Relaxed surfaces of CoFe4Se3S2B12N12 (C2/m)

Miller indices refer to the conventional cell with roughly a = 26.1 Å, b = 5.0 Å, c = 13.7 Å, beta = 95.9°. A slab's termination, or an adsorbate's site, needn't be the most stable one. Unless it was free, the lattice is the bulk crystal's, which may come from another functional.

A (001) slab (24 B, 2 Co, 8 Fe, 24 N, 4 S and 6 Se atoms, net moment 4 μB), relaxed in r2SCAN:
68
Lattice="5.0426 0 0 2.5213 13.0059 0 0 0 24.3592" pbc="T T F"
B 2.482 1.054 7.071
B 5.003 1.054 7.066
N 1.221 1.774 7.065
N 3.743 1.774 7.062
B 1.221 3.221 7.073
B 3.743 3.221 7.072
N 2.482 3.942 7.083
N 5.003 3.942 7.069
B 2.482 5.388 7.09
B 5.003 5.388 7.086
N 1.221 6.109 7.095
N 3.743 6.109 7.093
B 3.743 7.556 7.107
B 6.263 7.556 7.107
N 2.482 8.277 7.116
N 5.003 8.277 7.108
B 2.481 9.725 7.112
B 5.003 9.724 7.11
N 3.742 10.445 7.105
N 6.263 10.445 7.106
B 3.742 11.892 7.089
B 6.264 11.892 7.089
N 2.482 12.613 7.073
N 5.003 12.613 7.083
Se 2.564 1.313 10.606
Se 2.527 6.516 10.624
Se 2.571 11.675 10.625
S 5.054 3.9 10.809
S 5.067 9.111 10.84
Co 1.261 0.013 12.181
Fe 1.256 2.577 12.161
Fe 3.777 2.617 12.165
Fe 1.257 5.196 12.164
Fe 3.779 5.178 12.172
Fe 3.785 7.828 12.187
Fe 6.307 7.809 12.196
Fe 3.787 10.389 12.194
Fe 6.308 10.429 12.198
Co 6.303 12.993 12.178
S 2.497 3.895 13.519
S 2.51 9.105 13.551
Se 4.993 1.331 13.735
Se 5.037 6.49 13.735
Se 5 11.693 13.753
B 2.561 3.282 17.249
B 5.083 3.281 17.247
N 5.082 4.729 17.244
N 2.561 0.393 17.276
N 5.082 0.393 17.286
B 1.3 1.114 17.27
B 3.822 1.114 17.27
N 1.301 2.561 17.253
N 3.822 2.561 17.254
N 2.561 4.729 17.251
B 1.301 5.449 17.252
B 3.821 5.45 17.252
N 3.821 6.897 17.266
N 6.343 6.897 17.265
B 2.561 7.618 17.273
B 5.082 7.618 17.269
N 2.561 9.064 17.29
N 5.082 9.064 17.276
B 3.821 9.785 17.287
B 6.343 9.785 17.286
N 3.821 11.232 17.297
N 6.343 11.232 17.294
B 2.561 11.952 17.293
B 5.082 11.952 17.288
